Relaxed structures: I41/amd Sn(100) on Cmcm ZrSi2(021)

5 cells of Sn(100) on 3 of ZrSi2(021), with [01-2] along [1-12]; the film is strained by +2.3% and −4.0% in the plane and +0.7% along its normal. The learned potential PET-MAD placed the film on the substrate, for up to three pairs of terminations. DFT then relaxed up to 6 Å on each side of the interface, with the rest of the substrate held and the rest of the film rigid, and the same atoms of each slab alone.

The interface (Si48Sn40Zr24), relaxed in r2SCAN+rVV10:
112
Lattice="-1.841 8.2624 0 -11.0461 0 0 0 0 36" pbc="T T F"
Si -9.202 4.925 6.548
Si -5.52 4.925 6.548
Si -1.838 4.925 6.548
Si -9.203 1.079 7.021
Si -5.52 1.079 7.021
Si -1.838 1.079 7.021
Zr -11.044 6.698 7.623
Zr -7.362 6.698 7.623
Zr -3.68 6.698 7.623
Zr -11.047 3.138 7.782
Zr -7.365 3.138 7.782
Zr -3.683 3.138 7.782
Si -11.043 0.389 8.488
Si -7.361 0.389 8.488
Si -3.679 0.389 8.488
Si -9.204 5.122 8.871
Si -5.522 5.122 8.871
Si -1.84 5.122 8.871
Si -9.206 2.916 9.798
Si -5.524 2.916 9.798
Si -1.842 2.916 9.798
Si -11.046 7.768 10.223
Si -7.364 7.768 10.223
Si -3.682 7.768 10.223
Zr -11.046 5.053 10.885
Zr -7.364 5.053 10.885
Zr -3.682 5.053 10.885
Zr -11.047 1.437 11.15
Zr -7.365 1.437 11.15
Zr -3.683 1.437 11.15
Si -9.205 6.973 11.821
Si -5.523 6.973 11.821
Si -1.841 6.973 11.821
Si -9.205 3.534 12.163
Si -5.523 3.534 12.163
Si -1.841 3.534 12.163
Si -9.205 1.34 13.121
Si -5.523 1.34 13.121
Si -1.841 1.34 13.121
Si -11.046 6.163 13.463
Si -7.364 6.163 13.463
Si -3.682 6.163 13.463
Zr -11.047 3.426 14.16
Zr -7.361 3.424 14.167
Zr -3.671 3.428 14.167
Zr -9.212 8.081 14.418
Zr -5.522 8.082 14.412
Zr -1.846 8.082 14.417
Si -9.211 5.356 15.099
Si -5.523 5.362 15.098
Si -1.839 5.365 15.104
Si -5.505 1.88 15.444
Si -9.222 1.891 15.452
Si -1.829 1.883 15.46
Si -7.363 7.939 16.39
Si -11.065 7.969 16.42
Si -3.682 7.96 16.418
Si -11.057 4.545 16.77
Si -7.346 4.542 16.77
Si -3.676 4.535 16.78
Zr -3.65 1.732 17.447
Zr -7.363 1.765 17.394
Zr -11.047 1.749 17.476
Zr -9.225 6.479 17.671
Zr -5.535 6.459 17.701
Zr -1.852 6.469 17.692
Si -9.203 3.741 18.245
Si -5.508 3.694 18.21
Si -1.859 3.74 18.253
Si -5.541 0.154 18.728
Si -1.922 0.026 18.788
Si -9.114 0.217 18.769
Sn -7.693 6.175 20.287
Sn -7.743 2.364 20.372
Sn -10.807 3.366 20.413
Sn -3.153 2.145 20.582
Sn -10.702 6.577 20.611
Sn -2.245 5.11 20.676
Sn -11.104 0.48 20.762
Sn -5.472 4.246 20.833
Sn -4.667 7.115 21.176
Sn -5.534 0.6 21.492
Sn -9.247 2.963 23.107
Sn -2.57 2.144 23.62
Sn -10.332 7.07 23.656
Sn -10.989 0.529 23.903
Sn -5.107 3.807 23.914
Sn -7.777 5.481 23.904
Sn -3.235 6.151 23.922
Sn -11.751 4.438 24.032
Sn -6.838 1.308 24.05
Sn -5.892 7.819 24.063
Sn -5.484 0.432 26.845
Sn -0.946 1.057 26.843
Sn -8.062 2.084 26.845
Sn -3.524 2.709 26.843
Sn -10.639 3.737 26.845
Sn -6.101 4.362 26.843
Sn -2.17 5.389 26.845
Sn -8.679 6.014 26.843
Sn -4.748 7.042 26.845
Sn -11.256 7.667 26.843
Sn -10.929 0.374 29.636
Sn -6.594 1.131 29.63
Sn -2.46 2.027 29.636
Sn -9.171 2.783 29.63
Sn -5.037 3.679 29.636
Sn -11.749 4.436 29.63
Sn -7.615 5.332 29.636
Sn -3.28 6.088 29.63
Sn -10.192 6.984 29.636
Sn -5.857 7.741 29.63

The strained slab of I41/amd Sn(100) alone (Sn40), relaxed in r2SCAN+rVV10:
40
Lattice="-1.841 8.2624 0 -11.0461 0 0 0 0 21.6" pbc="T T F"
Sn -5.341 0.318 6.487
Sn -1.082 1.131 6.489
Sn -7.918 1.97 6.486
Sn -3.66 2.784 6.491
Sn -10.496 3.622 6.483
Sn -6.238 4.436 6.491
Sn -2.027 5.275 6.481
Sn -8.815 6.088 6.488
Sn -4.604 6.926 6.484
Sn -11.392 7.741 6.489
Sn -9.08 2.715 9.248
Sn -11.657 4.368 9.246
Sn -3.188 6.02 9.246
Sn -5.766 7.672 9.249
Sn -10.973 0.393 9.253
Sn -6.502 1.063 9.251
Sn -2.504 2.045 9.254
Sn -5.082 3.698 9.255
Sn -7.659 5.351 9.253
Sn -10.237 7.003 9.252
Sn -5.476 0.409 12.291
Sn -0.938 1.034 12.289
Sn -8.053 2.061 12.291
Sn -3.516 2.686 12.289
Sn -10.631 3.713 12.291
Sn -6.093 4.339 12.289
Sn -2.162 5.366 12.291
Sn -8.67 5.991 12.289
Sn -4.739 7.019 12.291
Sn -11.248 7.644 12.289
Sn -10.92 0.351 15.082
Sn -6.585 1.108 15.077
Sn -2.452 2.004 15.082
Sn -9.163 2.76 15.077
Sn -5.029 3.656 15.082
Sn -11.74 4.412 15.077
Sn -7.607 5.309 15.082
Sn -3.272 6.065 15.077
Sn -10.184 6.961 15.082
Sn -5.849 7.718 15.077
